Relaxed structures from a DFT study of OH on S's site in free-standing monolayer GaS

They can include metastable forms and reference structures, such as a clean host or a free molecule. Learned potentials proposed many of the starting structures, and made any amorphous part.

A slab (Ga72HOS71, net moment 1 μB), relaxed in r2SCAN+rVV10:
145
Lattice="21.4627 0 0 -10.7314 18.5873 0 0 0 21" pbc="T T F"
S 17.869 2.049 7.936
S -0.002 2.066 7.878
S 3.592 2.052 7.94
S -1.783 5.185 7.936
S 1.784 5.183 7.939
S -8.922 17.55 7.94
S 8.923 17.549 7.938
S 7.155 2.068 8.009
S 10.732 2.068 8.017
S 14.307 2.068 8.008
S 5.369 5.165 7.994
S 8.944 5.164 8.018
S 12.519 5.164 8.018
S 16.095 5.164 7.992
S -3.579 8.261 8.009
S 0.001 8.28 7.986
S 3.58 8.261 8.008
S 7.156 8.262 8.018
S 10.732 8.262 8.021
S 14.308 8.262 8.017
S -5.367 11.359 8.016
S -1.79 11.363 8.009
S 1.791 11.363 8.009
S 5.368 11.359 8.016
S 8.943 11.359 8.017
S 12.52 11.359 8.017
S -7.155 14.456 8.008
S -3.575 14.454 8.01
S 0 14.457 8.013
S 3.575 14.454 8.009
S 7.156 14.456 8.009
S 10.731 14.455 7.994
S -5.35 17.546 7.987
S 5.349 17.546 7.986
S -1.784 17.555 8.01
S 1.784 17.555 8.009
Ga -0.001 0.006 8.964
Ga -1.788 3.098 8.962
Ga 1.783 3.095 8.964
Ga 0 6.203 9.028
Ga -7.148 18.584 9.03
Ga 7.148 18.584 9.028
Ga 7.156 0 9.077
Ga 10.732 0.001 9.088
Ga 14.306 0 9.076
Ga 5.347 3.097 9.061
Ga 8.941 3.098 9.09
Ga 12.523 3.098 9.089
Ga 16.117 3.096 9.059
Ga -3.565 6.179 9.059
Ga 3.567 6.181 9.06
Ga 7.151 6.194 9.085
Ga 10.732 6.196 9.094
Ga 14.313 6.194 9.084
Ga -5.364 9.292 9.089
Ga -1.788 9.296 9.076
Ga 1.789 9.296 9.076
Ga 5.365 9.293 9.089
Ga 8.943 9.294 9.094
Ga 12.521 9.294 9.094
Ga -7.154 12.394 9.089
Ga -3.577 12.391 9.087
Ga 0 12.391 9.085
Ga 3.578 12.392 9.087
Ga 7.155 12.394 9.089
Ga 10.732 12.397 9.085
Ga -8.95 15.508 9.061
Ga -5.364 15.489 9.076
Ga -1.789 15.49 9.086
Ga 1.789 15.49 9.085
Ga 5.364 15.489 9.076
Ga 8.951 15.508 9.06
Ga -0.001 0.046 11.393
Ga -1.751 3.074 11.39
Ga 1.749 3.073 11.393
Ga 3.571 0.005 11.469
Ga 7.148 0.002 11.513
Ga 10.732 0.002 11.525
Ga 14.315 0.003 11.512
Ga 17.892 0.003 11.467
Ga 5.332 3.097 11.499
Ga 8.935 3.096 11.527
Ga 12.528 3.096 11.527
Ga 16.133 3.095 11.497
Ga -3.555 6.166 11.497
Ga -0.001 6.188 11.467
Ga 3.557 6.166 11.498
Ga 7.146 6.192 11.523
Ga 10.732 6.195 11.532
Ga 14.318 6.191 11.522
Ga -5.358 9.289 11.526
Ga -1.786 9.287 11.512
Ga 1.786 9.287 11.512
Ga 5.359 9.289 11.526
Ga 8.942 9.295 11.532
Ga 12.522 9.295 11.531
Ga -7.155 12.4 11.526
Ga -3.578 12.391 11.525
Ga 0 12.389 11.522
Ga 3.578 12.392 11.525
Ga 7.156 12.401 11.527
Ga 10.732 12.402 11.523
Ga -8.958 15.522 11.499
Ga -5.37 15.495 11.513
Ga -1.79 15.491 11.523
Ga 1.791 15.491 11.523
Ga 5.37 15.495 11.512
Ga 8.959 15.523 11.498
O 0.012 2.06 12.141
S 3.504 2.068 12.539
S 17.96 2.066 12.537
S -1.752 5.096 12.537
S 1.752 5.097 12.536
S -8.982 17.619 12.537
S 8.981 17.62 12.539
S 7.13 2.067 12.584
S 10.732 2.067 12.599
S 14.333 2.068 12.583
S 5.346 5.153 12.584
S 8.936 5.162 12.6
S 12.527 5.162 12.599
S 16.118 5.152 12.582
S -3.565 8.239 12.582
S 0 8.237 12.575
S 3.566 8.239 12.582
S 7.15 8.257 12.6
S 10.732 8.262 12.606
S 14.314 8.257 12.599
S -5.366 11.359 12.599
S -1.788 11.351 12.594
S 1.788 11.351 12.594
S 5.367 11.359 12.599
S 8.945 11.367 12.6
S 12.519 11.367 12.599
S -7.167 14.478 12.583
S -3.583 14.461 12.594
S 0.001 14.457 12.596
S 3.584 14.462 12.594
S 7.168 14.479 12.582
S 10.731 14.481 12.583
S -5.386 17.567 12.576
S -1.795 17.559 12.595
S 1.796 17.559 12.594
S 5.386 17.568 12.575
H 0.015 2.057 13.122

A slab (Ga72HOS71, charge +1), relaxed in HSE06:
145
Lattice="21.5908 0 0 -10.7954 18.6982 0 0 0 21" pbc="T T F"
S 0.001 2.077 7.902
S 3.617 2.074 8.041
S 17.974 2.073 8.041
S -1.805 5.212 8.04
S 1.806 5.211 8.042
S -8.983 17.645 8.041
S 8.984 17.645 8.041
S 7.201 2.08 8.096
S 10.796 2.08 8.107
S 14.391 2.08 8.096
S 5.407 5.199 8.086
S 8.999 5.196 8.108
S 12.592 5.196 8.109
S 16.185 5.199 8.086
S -3.602 8.312 8.096
S 0.001 8.326 8.068
S 3.603 8.312 8.096
S 7.2 8.312 8.109
S 10.796 8.31 8.114
S 14.391 8.312 8.109
S -5.4 11.425 8.107
S -1.801 11.429 8.096
S 1.801 11.43 8.096
S 5.401 11.425 8.107
S 8.997 11.423 8.109
S 12.595 11.423 8.109
S -7.197 14.539 8.096
S -3.596 14.54 8.096
S 0.001 14.543 8.099
S 3.597 14.54 8.096
S 7.198 14.539 8.097
S 10.796 14.533 8.087
S -5.384 17.652 8.067
S -1.795 17.659 8.096
S 1.796 17.659 8.096
S 5.385 17.652 8.068
Ga 0.001 0.027 8.99
Ga -1.774 3.102 8.988
Ga 1.776 3.102 8.991
Ga 5.403 3.123 9.14
Ga 16.188 3.123 9.14
Ga 0 6.249 9.104
Ga 3.608 6.234 9.141
Ga 17.984 6.234 9.14
Ga 9 15.574 9.141
Ga 12.592 15.574 9.141
Ga -7.182 18.69 9.104
Ga 7.183 18.69 9.104
Ga 10.796 0 9.167
Ga 8.999 3.119 9.171
Ga 12.593 3.119 9.171
Ga 7.204 6.236 9.17
Ga 10.796 6.234 9.179
Ga 14.388 6.236 9.17
Ga 5.402 9.35 9.172
Ga 8.998 9.348 9.179
Ga 12.593 9.348 9.179
Ga 16.19 9.35 9.172
Ga -1.798 9.354 9.153
Ga 1.799 9.354 9.153
Ga -3.598 12.465 9.167
Ga 0 12.466 9.164
Ga 3.599 12.465 9.167
Ga 7.199 12.462 9.172
Ga 10.796 12.458 9.17
Ga 14.393 12.462 9.172
Ga -5.393 15.58 9.153
Ga -1.798 15.581 9.164
Ga 1.799 15.581 9.164
Ga 5.394 15.579 9.153
Ga -3.594 18.695 9.153
Ga 3.595 18.695 9.153
Ga 0.001 0.007 11.452
Ga -1.796 3.115 11.451
Ga 1.793 3.112 11.453
Ga 7.192 -0.001 11.614
Ga 10.796 0 11.628
Ga 14.399 -0.001 11.615
Ga 5.383 3.127 11.605
Ga 8.991 3.118 11.634
Ga 12.601 3.118 11.634
Ga 16.208 3.127 11.605
Ga 0 6.237 11.562
Ga 3.601 6.215 11.605
Ga 7.199 6.233 11.633
Ga 10.796 6.233 11.642
Ga 14.392 6.234 11.633
Ga 17.991 6.215 11.605
Ga -5.396 9.343 11.634
Ga -1.796 9.345 11.615
Ga 1.797 9.345 11.615
Ga 5.397 9.343 11.635
Ga 8.997 9.349 11.642
Ga 12.595 9.349 11.642
Ga -7.201 12.469 11.634
Ga -3.599 12.465 11.629
Ga 0 12.464 11.626
Ga 3.6 12.465 11.629
Ga 7.202 12.469 11.635
Ga 10.796 12.463 11.633
Ga -5.399 15.586 11.615
Ga -1.8 15.583 11.626
Ga 1.801 15.582 11.626
Ga 5.4 15.587 11.615
Ga 9.013 15.59 11.606
Ga 12.579 15.589 11.605
Ga -7.192 18.695 11.562
Ga 7.193 18.696 11.562
O 0.001 2.079 12.13
S 3.504 2.08 12.62
S 18.088 2.08 12.621
S -1.754 5.11 12.621
S 1.754 5.11 12.62
S -9.045 17.74 12.621
S 9.046 17.74 12.621
S 7.164 2.078 12.681
S 10.796 2.078 12.696
S 14.428 2.078 12.682
S 5.382 5.184 12.689
S 8.991 5.191 12.704
S 12.601 5.191 12.704
S 16.209 5.185 12.689
S -3.581 8.281 12.682
S 0 8.279 12.673
S 3.582 8.281 12.682
S 7.192 8.306 12.704
S 10.796 8.31 12.708
S 14.399 8.306 12.704
S -5.398 11.426 12.697
S -1.798 11.416 12.69
S 1.799 11.416 12.69
S 5.398 11.426 12.697
S 8.998 11.433 12.704
S 12.594 11.433 12.704
S -3.607 14.548 12.689
S 0 14.543 12.691
S 3.608 14.548 12.69
S -7.213 14.572 12.682
S 7.215 14.572 12.682
S 10.796 14.562 12.689
S -5.424 17.674 12.672
S -1.808 17.664 12.689
S 1.809 17.664 12.689
S 5.425 17.675 12.673
H 0.001 2.079 13.098

A slab (Ga72HOS71, net moment 1 μB), relaxed in HSE06:
145
Lattice="21.5908 0 0 -10.7954 18.6982 0 0 0 21" pbc="T T F"
S 17.933 2.045 7.776
S -0.045 2.104 7.839
S -1.801 5.262 7.775
S 3.586 2.074 7.918
S 7.189 2.075 7.902
S 10.783 2.076 7.893
S 14.37 2.075 7.876
S 1.795 5.174 7.925
S 5.389 5.195 7.916
S 8.984 5.197 7.908
S 12.579 5.198 7.885
S 16.182 5.201 7.863
S -3.608 8.332 7.876
S 0.007 8.318 7.897
S 3.597 8.297 7.93
S 7.19 8.312 7.923
S 10.783 8.318 7.906
S 14.382 8.322 7.885
S -5.402 11.439 7.893
S -1.794 11.431 7.898
S 1.807 11.424 7.914
S 5.401 11.425 7.933
S 8.991 11.432 7.923
S 12.586 11.436 7.907
S -3.594 14.543 7.901
S 0.007 14.539 7.906
S 3.605 14.538 7.914
S -7.199 14.552 7.902
S 7.208 14.552 7.931
S 10.791 14.551 7.916
S 5.394 17.65 7.898
S -8.999 17.672 7.918
S -5.391 17.656 7.897
S -1.796 17.656 7.902
S 1.798 17.653 7.898
S 9.011 17.673 7.925
Ga 19.683 3.179 8.829
Ga 17.982 0.023 8.941
Ga 0 0.067 8.949
Ga 1.742 3.083 8.948
Ga 16.193 3.112 8.915
Ga -3.594 6.235 8.915
Ga -0.025 6.23 8.941
Ga 14.387 6.237 8.939
Ga 10.798 0 8.963
Ga 14.392 0.005 8.955
Ga 5.394 3.116 8.972
Ga 8.991 3.115 8.966
Ga 12.585 3.119 8.951
Ga 3.589 6.217 8.994
Ga 7.19 6.232 8.982
Ga 10.789 6.236 8.964
Ga -1.804 9.349 8.955
Ga 1.797 9.348 8.981
Ga 5.392 9.345 8.995
Ga 8.991 9.352 8.984
Ga 12.589 9.353 8.964
Ga 16.186 9.357 8.951
Ga -7.198 12.471 8.965
Ga -3.597 12.463 8.963
Ga 0.004 12.462 8.972
Ga 3.598 12.466 8.988
Ga 7.198 12.473 8.995
Ga 10.793 12.472 8.982
Ga -8.997 15.586 8.972
Ga -5.393 15.58 8.966
Ga -1.793 15.579 8.968
Ga 1.804 15.581 8.973
Ga 5.398 15.585 8.981
Ga 9.005 15.599 8.994
Ga -7.185 18.691 8.969
Ga -3.594 18.695 8.966
Ga 19.747 3.142 11.28
Ga 10.808 0 11.425
Ga 14.403 0.012 11.417
Ga 18.007 0.047 11.405
Ga 0.08 0.062 11.411
Ga 1.785 3.016 11.411
Ga 5.425 3.115 11.431
Ga 9.004 3.114 11.427
Ga 12.594 3.119 11.412
Ga 16.203 3.119 11.378
Ga -0.033 6.196 11.404
Ga 7.192 6.232 11.444
Ga 10.793 6.235 11.426
Ga 14.388 6.236 11.399
Ga 17.996 6.223 11.378
Ga -1.804 9.335 11.417
Ga 1.791 9.334 11.44
Ga 16.191 9.348 11.412
Ga 8.992 9.352 11.446
Ga 12.592 9.35 11.426
Ga -7.191 12.46 11.426
Ga -3.592 12.454 11.425
Ga 0.005 12.457 11.434
Ga 3.599 12.465 11.449
Ga 10.794 12.471 11.444
Ga -8.981 15.559 11.431
Ga -5.382 15.57 11.428
Ga -1.787 15.575 11.429
Ga 1.809 15.582 11.434
Ga 5.407 15.597 11.441
Ga -7.157 18.675 11.429
Ga -3.58 18.691 11.428
Ga 3.574 6.187 11.456
Ga 5.388 9.337 11.457
Ga 7.202 12.48 11.457
Ga 9.024 15.626 11.456
O 0.53 1.772 12.301
S 16.192 5.195 12.442
S 3.632 2.062 12.484
S 7.213 2.069 12.498
S 10.802 2.078 12.489
S 14.394 2.089 12.469
S 18 2.113 12.456
S 1.744 5.101 12.477
S -1.826 5.169 12.455
S 5.395 5.181 12.514
S 8.997 5.191 12.496
S 12.596 5.197 12.479
S -3.608 8.304 12.469
S -0.01 8.277 12.48
S 3.58 8.278 12.51
S 7.195 8.306 12.515
S 10.796 8.31 12.498
S 14.392 8.308 12.478
S -5.395 11.421 12.489
S -1.795 11.412 12.49
S 1.799 11.415 12.507
S 5.399 11.426 12.515
S 8.999 11.431 12.516
S 12.598 11.428 12.496
S -7.181 14.533 12.498
S -3.586 14.532 12.493
S 0.01 14.538 12.497
S 3.608 14.549 12.507
S 7.216 14.575 12.511
S 10.806 14.552 12.514
S -8.965 17.638 12.484
S -5.37 17.643 12.503
S -1.783 17.654 12.493
S 1.814 17.663 12.491
S 5.421 17.685 12.48
S 9.049 17.754 12.478
H 0.775 1.631 13.225

A slab (Ga72HOS71, net moment 1 μB), relaxed in HSE06:
145
Lattice="21.5908 0 0 -10.7954 18.6982 0 0 0 21" pbc="T T F"
S 17.944 2.059 8.14
S -1.808 5.245 8.14
S -0.035 2.098 8.225
S 3.594 2.068 8.236
S 7.194 2.072 8.215
S 10.786 2.074 8.208
S 14.373 2.077 8.201
S 5.385 5.192 8.24
S 8.981 5.197 8.222
S 12.577 5.2 8.204
S 16.178 5.203 8.196
S -3.608 8.329 8.201
S 0.005 8.306 8.232
S 7.187 8.312 8.24
S 10.78 8.319 8.221
S 14.38 8.323 8.204
S -5.4 11.436 8.208
S -1.79 11.423 8.219
S 1.81 11.418 8.235
S 8.99 11.434 8.24
S 12.585 11.438 8.222
S -7.194 14.548 8.215
S -3.588 14.538 8.216
S 0.013 14.535 8.223
S 3.611 14.538 8.235
S 10.791 14.555 8.24
S -8.99 17.668 8.236
S -5.386 17.653 8.219
S -1.789 17.652 8.216
S 1.807 17.653 8.219
S 5.404 17.657 8.232
S 1.793 5.167 8.256
S 3.596 8.292 8.255
S 5.402 11.424 8.253
S 7.211 14.555 8.255
S 9.016 17.678 8.256
Ga 19.701 3.169 9.193
Ga 0.015 0.035 9.304
Ga 10.803 -0.001 9.279
Ga 14.395 0.006 9.283
Ga 17.992 0.023 9.283
Ga 1.776 3.085 9.305
Ga 5.4 3.109 9.291
Ga 8.992 3.115 9.279
Ga 12.582 3.121 9.27
Ga 16.181 3.118 9.253
Ga -0.02 6.221 9.283
Ga 3.586 6.213 9.322
Ga 7.188 6.231 9.3
Ga 10.784 6.238 9.28
Ga 14.378 6.242 9.264
Ga 17.984 6.242 9.253
Ga -1.804 9.345 9.283
Ga 1.798 9.344 9.307
Ga 5.392 9.343 9.316
Ga 8.988 9.354 9.3
Ga 12.584 9.357 9.28
Ga 16.183 9.358 9.27
Ga -7.197 12.47 9.279
Ga -3.594 12.46 9.279
Ga 0.007 12.459 9.291
Ga 3.6 12.464 9.308
Ga 7.199 12.474 9.315
Ga 10.792 12.474 9.3
Ga -8.988 15.583 9.291
Ga -5.387 15.574 9.282
Ga -1.788 15.575 9.283
Ga 1.808 15.579 9.291
Ga 5.402 15.586 9.307
Ga 9.007 15.603 9.322
Ga -7.179 18.688 9.296
Ga -3.587 18.692 9.282
Ga 19.635 3.207 11.64
Ga 10.812 -0.001 11.741
Ga 14.403 0.012 11.745
Ga 18.013 0.05 11.746
Ga 9.004 3.114 11.74
Ga 12.58 3.122 11.732
Ga 16.16 3.128 11.716
Ga -0.033 6.19 11.746
Ga 10.784 6.238 11.742
Ga 14.373 6.245 11.724
Ga 17.966 6.255 11.716
Ga -1.805 9.335 11.745
Ga 12.584 9.356 11.742
Ga 16.181 9.359 11.732
Ga -7.191 12.46 11.74
Ga -3.589 12.452 11.741
Ga -8.967 15.559 11.75
Ga -5.373 15.562 11.743
Ga -1.781 15.571 11.744
Ga -3.569 18.687 11.743
Ga 0.131 0.023 11.766
Ga 1.845 2.992 11.767
Ga 5.432 3.102 11.75
Ga 3.567 6.179 11.786
Ga 7.187 6.23 11.762
Ga 1.792 9.332 11.766
Ga 5.387 9.335 11.778
Ga 8.988 9.354 11.762
Ga 0.009 12.455 11.753
Ga 3.601 12.464 11.769
Ga 7.203 12.482 11.778
Ga 10.793 12.475 11.761
Ga 1.813 15.58 11.753
Ga 5.409 15.596 11.766
Ga 9.027 15.635 11.786
Ga -7.14 18.665 11.76
O 0.607 1.727 12.613
S 3.671 2.042 12.832
S 7.224 2.064 12.815
S 10.797 2.076 12.807
S 14.368 2.09 12.803
S 17.942 2.117 12.809
S 1.741 5.088 12.819
S -1.859 5.217 12.809
S 5.395 5.173 12.831
S 8.993 5.19 12.812
S 12.584 5.2 12.799
S 16.171 5.207 12.778
S -3.622 8.326 12.803
S -0.01 8.278 12.809
S 3.58 8.274 12.835
S 7.194 8.305 12.834
S 10.791 8.313 12.814
S 14.383 8.317 12.799
S -5.396 11.426 12.807
S -1.793 11.413 12.811
S 1.801 11.414 12.829
S 5.4 11.426 12.834
S 8.999 11.432 12.833
S 12.597 11.432 12.812
S -7.172 14.526 12.815
S -3.577 14.527 12.809
S 0.014 14.535 12.815
S 3.61 14.548 12.828
S 7.219 14.577 12.835
S 10.812 14.555 12.831
S -8.929 17.614 12.832
S -5.349 17.632 12.82
S -1.774 17.649 12.809
S 1.814 17.661 12.811
S 5.421 17.684 12.809
S 9.059 17.763 12.819
H -0.21 2.198 12.86

A slab (Ga72HOS71, charge -1), relaxed in r2SCAN+rVV10:
145
Lattice="21.4627 0 0 -10.7314 18.5873 0 0 0 21" pbc="T T F"
S 0.003 2.066 8.105
S -1.79 5.234 8.121
S -8.881 17.517 8.117
S 3.588 2.059 8.203
S 17.882 2.06 8.249
S 1.789 5.176 8.205
S 5.369 5.165 8.247
S 0.007 8.284 8.235
S -5.342 17.548 8.231
S 8.937 17.553 8.247
S 7.16 2.067 8.252
S 10.737 2.067 8.272
S 14.314 2.063 8.283
S 8.947 5.164 8.269
S 12.524 5.162 8.276
S 16.1 5.161 8.268
S -3.582 8.267 8.265
S 3.582 8.265 8.256
S 7.157 8.264 8.271
S 10.733 8.262 8.277
S 14.309 8.261 8.271
S -5.365 11.358 8.267
S -1.786 11.366 8.255
S 1.795 11.368 8.26
S 5.37 11.362 8.275
S 8.943 11.362 8.277
S 12.521 11.358 8.27
S -7.15 14.448 8.262
S -3.569 14.453 8.253
S 0.007 14.46 8.265
S 3.584 14.46 8.277
S 7.155 14.462 8.284
S 10.732 14.459 8.267
S -1.776 17.554 8.256
S 1.796 17.557 8.276
S 5.366 17.554 8.253
Ga 1.755 3.078 9.24
Ga -1.753 3.163 9.215
Ga -10.655 18.584 9.213
Ga 10.737 -0.002 9.342
Ga 5.348 3.089 9.309
Ga 8.941 3.094 9.338
Ga 16.122 3.091 9.347
Ga -3.543 6.181 9.319
Ga -0.016 6.194 9.282
Ga 3.561 6.184 9.311
Ga 7.148 6.192 9.335
Ga 10.736 6.193 9.347
Ga 14.321 6.193 9.344
Ga -5.361 9.293 9.345
Ga -1.783 9.296 9.324
Ga 1.788 9.297 9.325
Ga 5.362 9.293 9.341
Ga 8.943 9.298 9.348
Ga 12.525 9.296 9.347
Ga -7.152 12.394 9.343
Ga -3.574 12.393 9.334
Ga 0.002 12.392 9.334
Ga 3.579 12.396 9.345
Ga 10.736 12.403 9.344
Ga -8.938 15.525 9.317
Ga -5.361 15.492 9.321
Ga -1.786 15.49 9.332
Ga 1.794 15.492 9.346
Ga 8.95 15.514 9.347
Ga -7.163 18.573 9.28
Ga -3.574 18.584 9.321
Ga 17.908 0.011 9.367
Ga 12.53 3.093 9.351
Ga 7.155 12.402 9.353
Ga 5.37 15.513 9.353
Ga 3.601 18.578 9.352
H 19.761 1.081 10.909
Ga 21.296 0.271 11.594
Ga 19.827 2.822 11.598
Ga 1.642 3.012 11.681
Ga 5.304 3.085 11.747
Ga -0.041 6.147 11.729
Ga 3.536 6.148 11.748
Ga -7.218 18.575 11.727
Ga 7.134 -0.001 11.756
Ga 17.921 0.019 11.793
Ga 8.925 3.092 11.775
Ga 12.533 3.091 11.787
Ga 16.152 3.088 11.786
Ga -3.494 6.11 11.766
Ga 7.139 6.186 11.772
Ga 10.735 6.191 11.784
Ga 14.33 6.19 11.779
Ga -5.35 9.278 11.78
Ga -1.783 9.278 11.76
Ga 1.778 9.276 11.76
Ga 5.352 9.28 11.778
Ga 8.941 9.298 11.785
Ga 12.528 9.298 11.784
Ga -7.16 12.412 11.779
Ga -3.578 12.391 11.771
Ga -0.002 12.385 11.772
Ga 3.574 12.388 11.781
Ga 7.155 12.405 11.789
Ga 10.738 12.412 11.779
Ga -5.376 15.502 11.757
Ga -1.796 15.49 11.77
Ga 1.789 15.49 11.783
Ga 5.368 15.515 11.794
Ga 8.963 15.54 11.785
Ga -8.975 15.604 11.764
Ga -0.004 18.585 11.778
Ga 3.601 18.576 11.793
O 0.071 2.107 12.243
S 3.488 2.06 12.779
S 7.114 2.066 12.825
S 10.722 2.066 12.849
S -1.731 5.041 12.805
S 1.74 5.088 12.78
S 5.342 5.148 12.828
S 8.934 5.16 12.847
S 16.122 5.164 12.838
S -3.555 8.218 12.819
S -0.001 8.228 12.815
S 3.558 8.225 12.828
S 7.148 8.253 12.849
S -1.791 11.349 12.84
S 1.783 11.344 12.843
S -5.365 11.359 12.844
S -7.18 14.497 12.817
S -3.587 14.46 12.838
S -0.007 14.453 12.845
S 10.746 14.478 12.837
S -5.394 17.569 12.811
S -1.804 17.558 12.84
S -9.02 17.665 12.802
S 14.329 2.066 12.85
S 17.947 2.084 12.851
S 12.529 5.163 12.854
S 10.733 8.261 12.854
S 14.316 8.259 12.855
S 5.362 11.35 12.852
S 8.948 11.366 12.855
S 12.522 11.366 12.855
S 3.575 14.45 12.854
S 7.165 14.474 12.851
S 5.357 17.55 12.895
S 1.782 17.556 12.852
S 8.991 17.596 12.852

A slab (Ga72HOS71, charge -1), relaxed in r2SCAN+rVV10:
145
Lattice="21.4627 0 0 -10.7314 18.5873 0 0 0 21" pbc="T T F"
S 0.005 2.067 8.053
S -1.788 5.22 8.122
S -8.893 17.526 8.125
S 3.594 2.056 8.186
S 17.856 2.101 8.165
S 1.79 5.181 8.186
S 5.37 5.164 8.243
S 16.09 5.177 8.25
S 0.007 8.288 8.221
S -1.785 11.369 8.249
S -3.566 14.453 8.25
S -5.338 17.546 8.222
S 8.96 17.509 8.167
S 5.414 17.582 8.241
S 7.161 2.067 8.253
S 10.735 2.067 8.273
S 14.306 2.06 8.277
S 8.945 5.163 8.274
S 12.52 5.161 8.277
S -3.582 8.271 8.254
S 3.582 8.265 8.252
S 7.156 8.261 8.274
S 10.731 8.26 8.282
S 14.305 8.264 8.269
S -5.365 11.358 8.263
S 1.798 11.372 8.255
S 5.37 11.359 8.273
S 8.942 11.359 8.278
S 12.522 11.353 8.269
S -7.148 14.446 8.255
S 10.74 14.442 8.25
S 0.009 14.461 8.261
S 3.592 14.466 8.277
S 7.149 14.456 8.278
S -1.772 17.555 8.255
S 1.805 17.561 8.277
Ga -0.001 0.024 9.19
Ga -1.767 3.085 9.187
Ga 1.751 3.075 9.191
Ga 5.347 3.087 9.302
Ga 8.943 3.092 9.341
Ga 12.532 3.087 9.349
Ga 16.118 3.095 9.31
Ga -3.542 6.177 9.291
Ga -0.024 6.195 9.255
Ga 3.56 6.184 9.301
Ga 7.147 6.191 9.337
Ga 14.317 6.196 9.339
Ga -5.362 9.293 9.337
Ga -1.782 9.297 9.311
Ga 1.788 9.301 9.316
Ga 5.361 9.295 9.342
Ga 12.523 9.295 9.349
Ga -7.152 12.393 9.337
Ga -3.573 12.393 9.329
Ga 0.006 12.396 9.328
Ga 3.583 12.408 9.339
Ga 7.152 12.406 9.35
Ga 10.736 12.398 9.34
Ga -8.942 15.527 9.292
Ga -5.359 15.492 9.312
Ga -1.781 15.491 9.329
Ga 1.803 15.497 9.336
Ga 8.952 15.506 9.311
Ga 5.38 15.577 9.323
Ga -7.166 18.565 9.257
Ga -3.57 18.581 9.316
Ga 0.017 18.583 9.339
Ga 3.661 18.554 9.323
Ga 18.178 0.168 9.437
Ga 10.735 6.191 9.351
Ga 8.941 9.298 9.351
H 19.608 0.994 10.204
Ga -0.032 0.188 11.598
Ga -1.64 2.973 11.596
Ga 1.607 2.992 11.624
Ga 5.293 3.084 11.739
Ga 16.166 3.085 11.748
Ga -3.519 6.13 11.737
Ga 3.53 6.139 11.738
Ga -0.03 6.168 11.699
Ga -1.783 9.281 11.748
Ga -5.373 15.499 11.748
Ga -8.97 15.571 11.739
Ga 8.967 15.553 11.749
Ga -7.192 18.574 11.7
Ga 8.924 3.09 11.778
Ga 12.54 3.089 11.784
Ga 7.135 6.183 11.774
Ga 10.733 6.188 11.788
Ga 14.327 6.187 11.775
Ga -5.355 9.28 11.772
Ga 1.779 9.28 11.751
Ga 5.351 9.28 11.778
Ga 8.938 9.297 11.788
Ga 12.525 9.296 11.786
Ga -7.159 12.406 11.773
Ga -3.577 12.39 11.766
Ga 0 12.386 11.767
Ga 3.574 12.388 11.774
Ga 7.157 12.412 11.785
Ga 10.734 12.411 11.776
Ga -1.792 15.49 11.767
Ga 1.791 15.49 11.774
Ga 5.362 15.517 11.77
Ga 7.08 18.544 11.797
Ga -3.593 18.584 11.751
Ga -0.004 18.585 11.773
Ga 3.6 18.569 11.77
O -0.008 2.06 12.139
S 1.719 5.058 12.75
S 3.452 2.056 12.752
S 7.102 2.064 12.821
S 14.352 2.064 12.83
S 17.999 2.071 12.777
S -1.735 5.071 12.794
S 5.331 5.142 12.825
S 16.127 5.155 12.823
S -3.556 8.22 12.81
S -0.002 8.229 12.806
S 3.551 8.215 12.821
S -1.79 11.346 12.834
S 1.784 11.342 12.839
S -5.365 11.358 12.841
S 3.577 14.448 12.846
S -7.178 14.493 12.811
S -3.588 14.46 12.834
S -0.006 14.452 12.843
S 7.175 14.494 12.832
S 10.74 14.485 12.826
S -8.994 17.645 12.796
S -5.393 17.568 12.808
S -1.805 17.558 12.84
S 1.781 17.557 12.846
S 9.004 17.648 12.778
S 10.726 2.065 12.85
S 8.93 5.158 12.852
S 12.53 5.16 12.855
S 7.144 8.25 12.851
S 10.731 8.26 12.858
S 14.317 8.256 12.853
S 5.363 11.353 12.851
S 8.946 11.368 12.856
S 12.521 11.367 12.853
S 5.317 17.526 12.947
